Relaxed point defects in La10Bi8O27 (P1)

Each is one defect in a periodic cell, named by the atoms that it adds and removes. Nearby atoms may have rearranged, and its site needn't be the most stable one. Unless it was free, the lattice is the bulk crystal's, which may come from another functional.

Cl in place of one O atom (Bi16ClLa20O53, charge -1), loosely relaxed in r2SCAN:
90
Lattice="-6.1621 10.194 0.0007 -6.1591 3.0633 9.7539 10.2823 10.1937 -0.0008" pbc="T T T"
La -6.141 10.198 0.038
La 2.066 10.232 0.007
O -2.02 8.033 0.52
O 6.12 8.005 0.544
O -0.102 4.302 0.661
O 2.029 7.912 0.725
O -2.068 14.445 0.73
O 2.131 14.437 0.714
O -4.078 11.384 0.806
O -0.035 11.389 0.835
O 4.158 11.376 0.795
O 8.179 11.401 0.837
O 6.068 14.333 0.794
O 4.192 18.074 0.761
O -3.643 6.405 2.416
O -0.093 6.651 2.419
O 1.895 16.836 2.369
O 4.161 6.604 2.469
O -6.203 10.413 2.464
O 2.048 10.448 2.464
O 6.176 10.421 2.457
O -2.025 10.453 2.459
Bi -0.698 4.712 2.568
Bi -1.5 14.763 2.74
Bi 6.008 14.686 2.835
Bi 1.923 14.791 2.75
La 2.078 7.951 3.025
La -2.034 8.112 2.979
Bi -4.108 11.11 2.993
Bi 8.205 11.11 2.966
Bi -0.007 11.163 2.961
Bi 4.135 11.177 2.96
La 4.094 18.025 3.042
La -0.026 18.229 2.951
O 4.116 15.447 3.138
Cl -4.549 14.292 3.429
O -4.141 9.064 3.707
O 4.078 9.186 3.728
O 2.075 19.338 3.831
O 0.039 9.212 3.859
O 2.094 7.443 5.426
O -2.079 7.482 5.405
O -0.049 17.665 5.389
O -6.118 7.452 5.516
O -4.123 11.251 5.998
O 4.128 11.321 5.996
La -4.092 8.826 6.226
Bi -0.075 15.662 6.227
La -2.038 19.074 6.232
Bi -2.075 5.48 6.293
La 0.006 8.581 6.294
Bi -4.061 15.674 6.313
Bi 4.172 15.653 6.274
La 2.037 18.751 6.266
Bi -2.07 12.03 6.496
Bi -6.164 12.062 6.461
Bi 2.074 12.07 6.518
Bi 0.013 22.265 6.492
O 2.043 16.291 6.731
O -6.142 16.362 6.827
O -2.056 16.434 6.84
O -4.097 6.178 6.858
O -6.456 10.028 6.908
O -1.822 9.988 6.923
O 1.836 10.016 6.889
O 0.267 20.221 6.879
O -8.21 12.812 7.045
O -0.004 12.684 7.056
O -6.172 5.231 8.431
O -0.018 15.488 8.358
O -8.215 15.564 8.425
O -5.898 12.305 8.532
O -4.094 15.425 8.461
O -4.126 8.68 8.595
O -10.503 12.265 8.569
O -2.306 12.262 8.57
O 2.308 12.262 8.605
O -2.034 18.904 8.581
O -8.299 8.535 8.68
O 0.039 8.598 8.709
La 2.021 16.484 9.207
La -4.11 6.409 9.334
La -6.149 16.582 9.324
La -2.056 16.599 9.269
La -6.158 9.917 9.412
La -8.229 13.28 9.448
La -2.054 9.84 9.499
La -0.026 13.233 9.453
La -4.101 20.049 9.477
La 0.052 20.041 9.475

Cl in place of one O atom (Bi16ClLa20O53, atomic moments summing to 0.7 μB), loosely relaxed in r2SCAN:
90
Lattice="-6.1621 10.194 0.0007 -6.1591 3.0633 9.7539 10.2823 10.1937 -0.0008" pbc="T T T"
La -6.159 10.186 0.017
La 2.057 10.215 0.01
O -2.035 8.011 0.536
O 6.113 8.015 0.544
O -0.099 4.237 0.72
O 2.05 7.892 0.731
O -2.014 14.446 0.731
O 4.126 18.059 0.744
O -4.083 11.376 0.794
O -0.052 11.388 0.831
O 4.148 11.37 0.791
O 8.171 11.381 0.826
O 2.13 14.377 0.78
O 6.084 14.353 0.766
O -3.836 6.502 2.399
O -6.203 10.379 2.442
O 1.823 16.764 2.417
O -0.113 6.595 2.455
O 4.206 6.583 2.471
O -2.046 10.436 2.462
O 2.027 10.439 2.459
O 6.17 10.469 2.481
Bi -0.567 4.614 2.673
Bi -1.482 14.787 2.69
Bi 6.082 14.72 2.788
Bi 2.088 14.766 2.8
La 2.055 7.965 3.024
La -2.062 8.083 2.973
Bi -4.125 11.09 2.98
Bi -0.024 11.144 2.956
Bi 8.217 11.115 2.952
Bi 4.115 11.178 2.953
La 4.109 18.043 3.026
La -0.012 18.288 2.963
O 4.106 15.338 3.142
Cl -4.189 14.393 3.283
O -4.154 9.068 3.716
O 4.07 9.184 3.712
O 0.02 9.186 3.836
O 2.074 19.346 3.822
O 2.085 7.424 5.415
O -2.096 7.462 5.398
O -0.05 17.661 5.375
O -6.125 7.431 5.481
O -4.122 11.25 5.982
O 4.117 11.308 6.003
La -4.108 8.824 6.223
Bi -0.059 15.662 6.225
La -2.045 19.06 6.225
Bi -2.099 5.467 6.283
La -0.007 8.567 6.277
Bi 4.161 15.645 6.275
Bi -4.069 15.655 6.291
La 2.042 18.748 6.264
Bi -2.075 12.025 6.474
Bi -6.166 12.052 6.474
Bi 2.057 12.051 6.495
Bi 0.006 22.238 6.489
O 2.046 16.301 6.74
O -6.153 16.339 6.798
O -2.064 16.405 6.812
O -4.113 6.17 6.852
O -6.441 10.012 6.896
O -1.824 9.985 6.913
O 1.821 10 6.881
O 0.247 20.193 6.888
O -0.017 12.689 7.045
O -8.216 12.766 7.053
O -6.172 5.233 8.428
O -4.096 15.415 8.436
O -0.019 15.5 8.355
O -8.222 15.552 8.416
O -5.904 12.281 8.547
O -2.323 12.26 8.547
O -4.133 8.666 8.602
O -10.51 12.243 8.571
O 2.292 12.257 8.578
O -2.062 18.88 8.576
O -8.264 8.543 8.686
O 0.048 8.569 8.699
La 2.025 16.491 9.219
La -2.055 16.581 9.244
La -4.125 6.386 9.312
La -6.138 16.53 9.267
La -6.188 9.899 9.408
La -2.058 9.867 9.445
La -0.029 13.239 9.43
La -8.238 13.26 9.451
La 0.023 20.04 9.463
La -4.12 20.058 9.46

Cl in place of one O atom (Bi16ClLa20O53, charge +1), loosely relaxed in HSE06:
90
Lattice="-6.1621 10.194 0.0007 -6.1591 3.0633 9.7539 10.2823 10.1937 -0.0008" pbc="T T T"
La 2.059 10.189 0
La -6.171 10.201 0.082
O -2.07 8.028 0.545
O 6.146 8.003 0.547
O 8.033 11.291 0.607
O 0.048 4.282 0.709
O 2.047 7.85 0.727
O -4.033 11.313 0.764
O 4.16 11.29 0.764
O -0.032 11.387 0.811
O -2.13 14.406 0.753
O 2.105 14.401 0.822
O 4.117 18.13 0.837
O 6.182 13.999 1.011
O -6.302 11.379 2.338
O -3.875 6.437 2.37
O -0.169 6.617 2.425
O 4.291 6.562 2.423
O 2.026 10.375 2.427
O -2.006 10.426 2.477
O 1.888 16.773 2.518
O 6.219 10.447 2.553
Bi 8.025 11.67 2.618
Bi 0.013 4.595 2.728
Bi -2.104 14.756 2.758
Bi 2.055 14.756 2.821
La -2.055 8.099 2.947
Bi -0.007 11.115 2.934
Bi 4.103 11.109 2.926
Bi -4.117 11.2 2.923
Bi 6.156 14.672 2.916
La -0.062 18.24 2.917
La 2.037 7.914 3.027
La 4.287 17.671 3.012
O -4.125 15.069 3.161
O 4.108 15.086 3.176
O -4.341 9.162 3.455
O 4.087 9.126 3.677
O 0.027 9.168 3.845
Cl 2.441 19.685 3.905
O -2.144 7.469 5.374
O 2.103 7.45 5.45
O -0.002 17.685 5.385
O -6.157 7.375 5.484
O -4.141 11.199 5.923
O 4.119 11.23 5.924
La -4.148 8.84 6.225
Bi -0.066 15.698 6.236
La -2.04 19.044 6.247
Bi -2.089 5.494 6.254
La -0.006 8.571 6.279
Bi 4.138 15.611 6.323
Bi -4.069 15.691 6.283
Bi -6.204 11.958 6.519
Bi -2.098 11.971 6.452
Bi 2.084 12.004 6.499
La 2.025 18.691 6.492
Bi -0.014 22.222 6.502
O -4.132 6.115 6.818
O 2.048 16.298 6.829
O -6.155 16.368 6.776
O -2.054 16.407 6.818
O -1.842 9.952 6.901
O 1.84 9.967 6.928
O 0.243 20.19 6.935
O -6.421 9.927 7.012
O -0.014 12.614 7.005
O -8.248 12.636 7.086
O -8.201 15.548 8.376
O -4.09 15.464 8.43
O -0.033 15.538 8.352
O -6.177 5.196 8.458
O -4.096 8.654 8.544
O -2.345 12.217 8.512
O -10.59 12.247 8.561
O 2.342 12.21 8.56
O -5.903 12.251 8.566
O -2.013 18.863 8.64
O 0.027 8.561 8.716
O -8.357 8.528 8.794
La -4.117 6.365 9.243
La 2.043 16.479 9.248
La -0.081 13.19 9.319
La -6.148 16.522 9.253
La -2.047 16.567 9.276
La -2.066 9.827 9.432
La -4.141 20.063 9.439
La 0.02 20.14 9.431
La -6.144 9.875 9.512
La -8.216 13.255 9.454

Cl in place of one O atom (Bi16ClLa20O53, charge -1), loosely relaxed in HSE06:
90
Lattice="-6.1621 10.194 0.0007 -6.1591 3.0633 9.7539 10.2823 10.1937 -0.0008" pbc="T T T"
La 2.049 10.179 0.007
La -6.168 10.204 0.151
O -2.042 8.014 0.524
O 6.146 8.028 0.511
O 0.088 4.305 0.63
O 2.034 7.826 0.719
O 8.063 11.321 0.69
O -4.03 11.291 0.8
O 4.12 11.323 0.767
O -0.038 11.388 0.818
O 6.073 14.217 0.788
O -2.169 14.382 0.769
O 2.096 14.412 0.779
O 4.119 18.1 0.857
O -3.839 6.464 2.337
O 4.358 6.58 2.33
O -0.21 6.565 2.397
O 2.002 10.324 2.407
O -6.251 11.607 2.438
O 1.839 16.814 2.423
O -1.982 10.371 2.457
O 6.154 10.458 2.505
Bi -0.096 4.483 2.682
Bi 8.076 11.745 2.708
Bi -3.731 4.407 2.758
Bi -2.122 14.796 2.782
Bi 2.015 14.786 2.807
La -2.044 8.039 2.927
Bi 0.01 11.072 2.942
Bi 4.095 11.1 2.945
La -0.068 18.279 2.892
La 2.017 7.795 3.015
Bi -4.07 11.195 2.959
La 4.308 17.499 3.026
O 2.092 5.103 3.186
O 3.985 15.098 3.249
O -4.352 9.162 3.467
O 4.042 9.096 3.693
O 0.034 9.115 3.846
Cl 2.496 19.586 3.828
O -2.164 7.459 5.383
O 0.003 17.682 5.387
O -6.135 7.363 5.513
O 2.096 7.455 5.487
O -4.135 11.218 5.93
O 4.098 11.222 5.942
Bi -2.104 5.476 6.245
La -4.154 8.839 6.215
La -2.055 19.044 6.226
La -0.015 8.565 6.274
Bi 4.13 15.584 6.329
Bi -4.08 15.679 6.268
Bi -0.042 15.692 6.26
Bi -6.201 11.969 6.512
Bi -2.085 12.003 6.473
Bi 2.081 12.032 6.536
La 2.039 18.695 6.467
Bi -0.043 22.233 6.544
O -4.131 6.09 6.83
O -6.175 16.361 6.77
O -2.054 16.375 6.807
O -1.826 9.98 6.875
O 1.795 9.999 6.93
O 2.059 16.317 6.859
O 0.247 20.195 6.924
O -6.412 9.94 6.987
O -0.015 12.646 7.043
O -8.256 12.626 7.08
O -4.123 15.435 8.416
O -8.203 15.518 8.371
O -0.021 15.526 8.369
O -6.177 5.151 8.484
O -4.072 8.646 8.518
O -2.346 12.217 8.529
O -10.595 12.226 8.615
O 2.36 12.237 8.595
O -5.908 12.258 8.558
O -2.046 18.891 8.601
O -0.013 8.55 8.713
O -8.313 8.551 8.768
La -4.125 6.358 9.249
La -6.157 16.514 9.262
La 2.046 16.528 9.325
La -2.066 16.586 9.286
La -2.064 9.816 9.446
La -0.079 13.236 9.393
La -6.149 9.842 9.523
La -8.222 13.235 9.461
La -4.146 20.061 9.473
La 0.014 20.076 9.461

Cl in place of one O atom (Bi16ClLa20O53, atomic moments summing to 0.6 μB), loosely relaxed in HSE06:
90
Lattice="-6.1621 10.194 0.0007 -6.1591 3.0633 9.7539 10.2823 10.1937 -0.0008" pbc="T T T"
La 2.051 10.18 0.003
La -6.166 10.203 0.133
O -2.069 8.012 0.54
O 6.155 8.016 0.54
O 0.092 4.303 0.666
O 2.041 7.833 0.724
O 8.056 11.323 0.68
O -4.029 11.3 0.787
O 4.133 11.324 0.76
O -0.03 11.393 0.814
O 6.049 14.218 0.804
O -2.135 14.384 0.759
O 2.095 14.399 0.791
O 4.115 18.113 0.851
O -3.853 6.445 2.391
O -0.204 6.581 2.416
O 4.333 6.568 2.374
O 2.01 10.33 2.409
O -6.253 11.54 2.413
O -1.981 10.389 2.46
O 6.17 10.461 2.523
O 1.871 16.77 2.49
Bi -0.02 4.532 2.706
Bi 8.071 11.744 2.702
Bi 6.259 14.62 2.787
Bi -2.116 14.776 2.763
Bi 2.078 14.752 2.803
La -2.049 8.063 2.944
Bi 0.008 11.083 2.936
Bi 4.099 11.096 2.934
Bi -4.072 11.208 2.947
La -0.059 18.263 2.912
La 2.024 7.847 3.02
La 4.302 17.6 3.025
O 2.057 5.003 3.133
O 4.109 15.082 3.156
O -4.349 9.174 3.455
O 4.06 9.101 3.683
Cl 2.468 19.609 3.843
O 0.033 9.133 3.853
O -2.157 7.469 5.388
O 0.001 17.681 5.393
O -6.144 7.365 5.504
O 2.095 7.448 5.468
O -4.133 11.215 5.931
O 4.105 11.223 5.922
Bi -2.099 5.487 6.248
La -4.145 8.847 6.224
Bi -0.046 15.689 6.247
La -2.055 19.045 6.227
La -0.011 8.567 6.279
Bi 4.134 15.596 6.341
Bi -4.086 15.676 6.262
Bi -6.202 11.963 6.52
Bi -2.085 11.992 6.477
Bi 2.083 12.027 6.529
La 2.033 18.697 6.481
Bi -0.033 22.221 6.53
O -4.134 6.099 6.832
O -6.17 16.363 6.765
O -2.058 16.37 6.79
O -1.829 9.97 6.893
O 1.81 9.992 6.93
O 2.058 16.315 6.858
O 0.234 20.184 6.941
O -6.409 9.93 6.997
O -0.011 12.632 7.042
O -8.254 12.614 7.092
O -4.12 15.435 8.405
O -8.2 15.524 8.37
O -0.026 15.529 8.36
O -6.179 5.174 8.482
O -4.072 8.649 8.53
O -2.338 12.214 8.537
O -10.602 12.233 8.594
O 2.357 12.231 8.589
O -5.909 12.25 8.569
O -2.062 18.884 8.599
O 0.008 8.555 8.718
O -8.321 8.544 8.784
La -4.112 6.361 9.248
La -2.076 16.576 9.246
La -6.157 16.512 9.25
La 2.042 16.508 9.299
La -2.059 9.822 9.442
La -0.075 13.223 9.379
La -6.151 9.855 9.521
La -8.219 13.236 9.464
La -4.143 20.064 9.451
La 0.006 20.087 9.451

W in place of one Bi atom (Bi15La20O54W, charge +1), loosely relaxed in r2SCAN:
90
Lattice="-6.1621 10.194 0.0007 -6.1591 3.0633 9.7539 10.2823 10.1937 -0.0008" pbc="T T T"
La 2.025 10.181 0.01
La -2.004 10.276 0.042
La -6.165 10.228 0.062
O 6.154 8.032 0.507
O -0.032 4.252 0.635
O -2.108 7.99 0.586
O 1.982 7.875 0.68
O 6.134 14.372 0.737
O 4.244 18.094 0.697
O 4.108 11.318 0.801
O 8.206 11.313 0.808
O -2.155 14.437 0.754
O 2.149 14.4 0.823
O -4.075 11.338 0.853
O -0.019 11.416 0.928
O 4.307 6.668 2.305
O 1.842 16.874 2.301
O -3.961 6.525 2.44
O -0.149 6.566 2.396
O 2.038 10.338 2.439
O 6.143 10.451 2.426
O -6.18 10.412 2.48
O -2.011 10.397 2.517
Bi -0.312 4.491 2.711
Bi -3.803 4.447 2.806
Bi -2.099 14.858 2.805
Bi 2.108 14.887 2.856
La -0.016 18.288 2.948
La 2.019 7.725 3.005
La -2.058 7.964 3.018
Bi -4.136 11.11 3.023
Bi 4.081 11.132 2.953
Bi 8.208 11.125 2.97
La 4.143 17.967 3.038
Bi 0.056 11.071 3.058
O -4.021 15.331 3.332
O 4.025 15.413 3.344
O -4.143 9.112 3.774
O 0.041 9.092 3.859
O 4.075 9.178 3.867
O 2.063 19.365 3.865
O -0.045 17.617 5.416
O 2.04 7.375 5.496
O -6.133 7.477 5.529
O -2.081 7.467 5.454
O -8.845 12.385 5.817
O 4.677 12.411 5.924
O -4.19 11.369 6.103
Bi 4.186 15.629 6.237
La -2.132 18.716 6.226
La 2.066 18.69 6.239
Bi -2.09 5.479 6.283
La 0.006 8.581 6.287
La -4.113 8.787 6.259
Bi -4.159 15.578 6.271
Bi -0.021 15.603 6.256
Bi -6.148 12.001 6.48
Bi -2.072 12.046 6.496
Bi 2.027 12.095 6.541
W -0.001 22.048 6.693
O 2.009 10.015 6.778
O -2.098 16.288 6.79
O 2.067 16.282 6.751
O -6.195 16.37 6.843
O -0.022 20.251 6.794
O -4.082 6.218 6.852
O -6.479 10.009 6.934
O -1.848 10.008 6.868
O 0.052 12.619 6.998
O -6.154 5.156 8.429
O -10.231 12.426 8.398
O -8.208 15.388 8.431
O -0.007 15.471 8.379
O -6.136 12.382 8.543
O -4.148 15.4 8.455
O -8.342 8.557 8.631
O -4.132 8.672 8.587
O 2.341 12.226 8.587
O -2.284 12.289 8.552
O -2.046 18.796 8.59
O 0.065 8.585 8.7
La -4.141 6.389 9.294
La -6.149 16.541 9.322
La -2.08 16.52 9.309
La 2.068 16.507 9.274
La -6.205 9.819 9.502
La -2.054 9.851 9.491
La -0.015 13.252 9.513
La -4.105 20.03 9.51
La 0.015 19.837 9.698

W in place of one Bi atom (Bi15La20O54W, atomic moments summing to 0.7 μB), loosely relaxed in r2SCAN:
90
Lattice="-6.1621 10.194 0.0007 -6.1591 3.0633 9.7539 10.2823 10.1937 -0.0008" pbc="T T T"
O -2.114 7.992 0.545
O 6.235 8.042 0.533
O 2.104 7.869 0.707
O -2.092 14.414 0.737
O 6.134 14.47 0.711
O 4.084 18.138 0.714
O 0.073 4.183 0.785
O -0.043 11.331 0.788
O -4.047 11.388 0.772
O 4.174 11.369 0.759
O 8.181 11.379 0.82
O 2.087 13.936 1.135
O -0.172 6.598 2.387
O 4.325 6.614 2.357
O -2.031 10.427 2.438
O 2.043 10.371 2.41
O 2.018 16.686 2.442
O -4.089 6.621 2.461
O -6.149 10.501 2.451
O 6.17 10.493 2.495
W 2.028 14.906 2.63
Bi 0.067 4.6 2.803
Bi -1.994 14.8 2.758
Bi 6.069 14.766 2.761
Bi 0.019 11.119 2.924
Bi -4.046 11.204 2.931
Bi 4.088 11.161 2.942
Bi 8.204 11.184 2.945
La 2.072 7.868 3
La -6.11 8.076 3.015
La -2.063 8.056 2.962
La -0.013 18.314 2.955
O -4.054 15.227 3.139
O 4.089 9.145 3.704
O -4.112 9.217 3.731
O 0.027 9.153 3.818
O 2.089 19.391 3.79
O 2.217 14.18 4.213
O -0.013 17.668 5.34
O -6.126 7.433 5.373
O 2.12 7.424 5.44
O -2.087 7.464 5.374
O 4.116 11.269 5.958
O -4.066 11.301 6.071
Bi -2.108 5.462 6.223
La -4.085 8.852 6.227
Bi 0.028 15.642 6.242
Bi 4.139 15.666 6.25
La -2.026 19.018 6.205
La 0.021 8.524 6.262
Bi -4.039 15.641 6.26
La 2.055 18.762 6.265
Bi 2.058 12.078 6.381
Bi -6.141 12.036 6.492
Bi -2.002 12.001 6.471
Bi 0.002 22.212 6.472
O -6.154 16.295 6.748
O -4.116 6.205 6.802
O -2.023 16.354 6.797
O 2.099 16.372 6.812
O -6.388 9.983 6.863
O -1.755 9.961 6.942
O 1.787 10.024 6.851
O 0.227 20.166 6.919
O -8.213 12.677 7.043
O 0.016 12.889 7.029
O -6.154 5.241 8.406
O -4.092 15.45 8.421
O -8.213 15.517 8.366
O 0.032 15.581 8.399
O -2.249 12.246 8.544
O -10.529 12.259 8.545
O 2.339 12.316 8.477
O -4.103 8.689 8.576
O -5.917 12.235 8.575
O -2.128 18.855 8.597
O 0.151 8.508 8.74
O -8.182 8.58 8.7
La -4.102 6.392 9.241
La -2.01 16.557 9.223
La -6.183 16.476 9.254
La 2.083 16.56 9.293
La -4.096 20.213 9.29
La -6.164 9.862 9.448
La -8.232 13.23 9.432
La -0.003 13.287 9.419
La -2.028 9.865 9.478
La 0.014 20.059 9.458
La -6.144 3.124 9.735
La -4.069 13.251 9.737

W in place of one Bi atom (Bi15La20O54W, charge +2, atomic moments summing to 0.8 μB), loosely relaxed in r2SCAN:
90
Lattice="-6.1621 10.194 0.0007 -6.1591 3.0633 9.7539 10.2823 10.1937 -0.0008" pbc="T T T"
La -0.007 0.018 0
O -2.068 8.04 0.533
O 6.147 8.057 0.534
O 2.118 7.891 0.738
O 4.107 18.099 0.728
O -0.038 4.168 0.779
O -4.066 11.394 0.798
O -0.003 11.364 0.799
O 4.129 11.383 0.797
O 8.14 11.376 0.807
O -2.04 14.376 0.815
O 6.212 14.321 0.935
O 2.006 14.284 0.96
O -3.934 6.627 2.405
O -0.225 6.609 2.38
O 2.045 10.343 2.391
O -6.197 10.426 2.441
O -1.836 16.765 2.445
O 1.87 16.818 2.422
O -2.017 10.462 2.482
O 6.134 10.458 2.493
Bi 0.014 4.61 2.792
Bi -4.096 4.657 2.923
O 2.025 5.117 2.878
Bi 0.042 11.112 2.945
Bi 8.19 11.135 2.947
Bi -2.131 14.773 2.862
Bi 2.047 14.847 2.939
La 2.089 7.854 2.991
La -2.044 8.097 2.987
Bi 4.079 11.15 2.961
Bi -4.109 11.153 2.952
La 4.11 18.125 3.026
La -0.038 18.28 3
O 4.116 15.162 3.075
O -4.145 9.17 3.762
O 4.043 9.171 3.78
O 0.068 9.153 3.88
O 2.062 19.371 3.856
O -2.035 7.418 5.436
O -6.161 7.379 5.48
O -0.203 17.667 5.518
O -3.775 17.431 5.59
O -3.089 14.592 5.774
O -4.069 11.293 6.141
O 4.123 11.434 6.095
Bi -2.132 5.398 6.26
La -0.028 8.57 6.306
La -4.103 8.828 6.259
Bi 0 15.534 6.255
Bi 4.151 15.599 6.272
La 2.012 18.718 6.278
La -1.968 19.25 6.269
Bi -2.048 12.007 6.437
Bi -6.147 12.027 6.493
Bi 2.035 12.09 6.479
W -4.077 15.869 6.527
Bi 0.063 22.329 6.507
O -5.927 16.218 6.743
O 1.995 16.181 6.737
O -4.107 6.083 6.802
O -6.441 9.979 6.885
O 1.772 10.027 6.866
O 0.287 20.268 6.89
O -1.781 9.924 6.954
O -8.191 12.925 7.047
O 0.062 13.219 7
O -0.28 15.787 8.312
O -6.192 5.26 8.415
O -3.897 15.534 8.351
O -8.136 15.642 8.366
O -2.218 12.251 8.518
O -4.135 8.651 8.598
O -5.922 12.238 8.575
O -10.475 12.291 8.585
O 2.25 12.262 8.562
O -2.063 18.833 8.614
O -8.25 8.543 8.706
O 0.062 8.538 8.721
La -4.121 6.4 9.289
La 2.035 16.522 9.288
La -6.215 9.839 9.445
La -0.061 13.29 9.433
La -6.181 16.561 9.397
La -2.014 9.841 9.483
La -8.202 13.285 9.46
La -4.148 20.133 9.477
La 0.067 20.128 9.496
La -2.026 16.72 9.612
La -4.059 13.204 9.725

W in place of one Bi atom (Bi15La20O54W, charge +3), loosely relaxed in r2SCAN:
90
Lattice="-6.1621 10.194 0.0007 -6.1591 3.0633 9.7539 10.2823 10.1937 -0.0008" pbc="T T T"
La -2.004 10.279 0.026
La -6.163 10.229 0.052
O 6.142 7.991 0.538
O -2.112 8.007 0.603
O -0.015 4.238 0.728
O 1.977 7.896 0.671
O -2.086 14.435 0.71
O 4.27 18.104 0.722
O 4.115 11.327 0.784
O 8.204 11.324 0.797
O -4.081 11.36 0.842
O 2.094 14.372 0.792
O 6.102 14.358 0.841
O -0.017 11.422 0.895
O -0.137 6.596 2.434
O 4.205 6.616 2.394
O 2.048 10.368 2.422
O 6.143 10.425 2.413
O 1.885 16.817 2.356
O -3.877 6.483 2.496
O -6.19 10.409 2.473
O -2.021 10.47 2.517
Bi -2.081 14.787 2.738
Bi -0.008 4.575 2.76
Bi 2.067 14.818 2.798
Bi 4.1 11.139 2.928
Bi 6.096 14.677 2.89
La 2.038 7.901 2.991
La -2.049 8.049 3.029
Bi -4.136 11.139 3.012
Bi 0.053 11.132 3.022
Bi 8.189 11.125 2.953
La 4.117 18.093 3.043
La -0.022 18.264 2.954
O -4.122 14.949 3.157
O 4.09 15.231 3.158
O -4.139 9.141 3.764
O 4.074 9.186 3.843
O 2.056 19.355 3.837
O 0.039 9.167 3.855
O 2.061 7.346 5.412
O -2.078 7.479 5.437
O -0.045 17.616 5.412
O -6.156 7.459 5.478
O -8.809 12.407 5.847
O 4.716 12.483 5.893
O -4.178 11.358 6.116
La -2.126 18.715 6.231
La 2.052 18.696 6.245
Bi -2.092 5.496 6.266
La 0.024 8.585 6.279
La -4.116 8.788 6.26
Bi -4.146 15.572 6.269
Bi -0.02 15.61 6.261
Bi 4.169 15.636 6.267
Bi -6.14 11.987 6.471
Bi -2.062 12.025 6.49
Bi 2.037 12.082 6.545
W 0.012 22.062 6.694
O -4.1 6.22 6.832
O 2.031 10 6.777
O -2.093 16.298 6.791
O 2.062 16.296 6.772
O -6.176 16.359 6.8
O -0.035 20.257 6.766
O -6.473 9.991 6.933
O -1.848 9.987 6.88
O 0.065 12.604 6.999
O -6.158 5.197 8.43
O -10.236 12.398 8.42
O -8.216 15.394 8.405
O -4.136 15.393 8.422
O -0.009 15.479 8.388
O -2.267 12.282 8.548
O -6.142 12.363 8.535
O -4.148 8.672 8.598
O 2.341 12.212 8.597
O -2.027 18.795 8.6
O -8.359 8.548 8.655
O 0.09 8.593 8.673
La -4.123 6.39 9.264
La -6.151 16.54 9.265
La -2.078 16.516 9.279
La 2.058 16.487 9.254
La -6.21 9.858 9.484
La -2.058 9.86 9.457
La -0.013 13.231 9.508
La -4.1 20.02 9.463
La -4.131 13.25 9.724
La 0.027 19.86 9.705

W in place of one Bi atom (Bi15La20O54W, charge +3), loosely relaxed in HSE06:
90
Lattice="-6.1621 10.194 0.0007 -6.1591 3.0633 9.7539 10.2823 10.1937 -0.0008" pbc="T T T"
La -6.165 10.221 0.046
La -2.003 10.277 0.012
O 6.134 7.99 0.544
O -2.102 8.012 0.604
O 0.001 4.252 0.731
O 1.977 7.907 0.679
O -2.087 14.438 0.718
O 4.273 18.107 0.72
O -4.078 11.341 0.836
O 4.111 11.318 0.779
O 8.203 11.309 0.785
O 2.103 14.374 0.789
O 6.09 14.377 0.833
O -0.018 11.408 0.888
O 1.889 16.817 2.343
O -0.119 6.601 2.434
O 4.188 6.612 2.392
O 2.041 10.364 2.415
O 6.141 10.405 2.405
O -3.877 6.494 2.473
O -6.19 10.394 2.457
O -2.015 10.451 2.492
Bi 0.005 4.589 2.749
Bi -2.084 14.795 2.733
Bi 2.076 14.831 2.78
Bi 4.102 11.111 2.911
Bi 8.185 11.099 2.93
Bi 6.09 14.703 2.864
La -0.029 18.254 2.948
La 2.038 7.92 2.99
La -2.043 8.044 3.022
Bi -4.132 11.111 2.988
Bi 0.047 11.12 3.006
La 4.119 18.104 3.029
O -4.117 14.898 3.157
O 4.089 15.196 3.167
O -4.13 9.131 3.751
O 0.034 9.17 3.849
O 4.071 9.176 3.826
O 2.053 19.344 3.821
O 2.059 7.35 5.42
O -2.072 7.48 5.446
O -0.05 17.622 5.427
O -6.157 7.475 5.487
O -8.822 12.409 5.844
O 4.734 12.486 5.875
O -4.176 11.346 6.141
La -2.132 18.718 6.234
Bi -2.092 5.508 6.281
La 0.022 8.582 6.283
La -4.108 8.788 6.27
Bi -4.144 15.594 6.285
Bi -0.023 15.635 6.278
Bi 4.168 15.672 6.289
La 2.053 18.706 6.254
Bi -6.129 11.97 6.486
Bi -2.061 12.005 6.515
Bi 2.023 12.066 6.564
W 0.009 22.064 6.687
O -4.095 6.23 6.846
O 2.019 9.993 6.783
O -2.097 16.316 6.8
O 2.057 16.323 6.787
O -6.175 16.371 6.814
O -0.038 20.267 6.753
O -1.842 9.978 6.899
O -6.47 9.99 6.955
O 0.063 12.577 7.022
O -6.162 5.224 8.438
O -10.243 12.411 8.402
O -8.21 15.421 8.409
O -4.137 15.408 8.424
O -0.012 15.493 8.394
O -6.132 12.36 8.537
O -4.135 8.671 8.599
O 2.342 12.19 8.601
O -2.275 12.267 8.559
O -2.039 18.796 8.594
O -8.36 8.551 8.658
O 0.088 8.582 8.672
La -4.119 6.399 9.269
La -6.148 16.54 9.269
La -2.081 16.528 9.277
La 2.056 16.5 9.254
La -6.204 9.862 9.487
La -2.057 9.86 9.467
La -0.025 13.22 9.511
La -4.104 20.016 9.464
La -4.13 13.25 9.729
La 0.027 19.868 9.698
